Computed properties of Al3CuS3Te2 (P-62m)

Al3CuS3Te2 was modelled from Sc3CuS3Se2 (P-62m; itself a randomly generated crystal) by replacing Se by Te, then replacing Sc by Al.

PBE: plane-wave DFT (GPAW), gave the structure
PET-OMAD-S: machine-learned potential, relaxed for itself
LDA: plane-wave DFT (VASP), relaxed for itself

Computing times, on virtual CPUs of a shared server
Method | k-points | One run
PBE (GPAW) | 4×4×8 | 2.1 min on 2 CPUs
LDA (VASP) | 4×4×8 | not given
PET-OMAD-S | n/a | under 1 s on 1 CPU
One run is the wall time to compute the 9-atom cell from scratch, at fixed geometry with those k-points, plus any analysis of its bands, orbitals and charges, which differs between methods.

A machine-learned potential finds that this structure, once disturbed, distorts and gains at least 31 meV per atom. The density of states is a broadened average over interpolated bands, and can be 20% or more from the value at the Fermi level itself. PBE: This metal's phonons change too much with the k-mesh or smearing to give. The formation energy's elemental references include the S8 molecule.

The crystal is hexagonal (P-62m). Its primitive cell in fractional coordinates:
a, b, c = 8.815, 8.815, 3.803 Å; α, β, γ = 90°, 90°, 120°
S 0 0.251 0.5
S 0.749 0.749 0.5
S 0.251 0 0.5
Al 0 0.3901 0
Al 0.6099 0.6099 0
Al 0.3901 0 0
Cu 0 0 0.5
Te 0.6667 0.3333 0
Te 0.3333 0.6667 0

Property | PBE | PET-OMAD-S | LDA
Formation energy (eV/atom) | −0.418 | −0.397 | −0.429
Volume per atom (Å³) | 28.44 | 27.16 | 26.80
Density of states at E_F (states/eV per atom) | 0.22 | n/a | 0.21

It has no band gap in PBE, and the states at the Fermi level are mainly Te p.

At 0 K, PBE finds it unstable, with imaginary vibration at the zone centre (down to 73i cm⁻¹).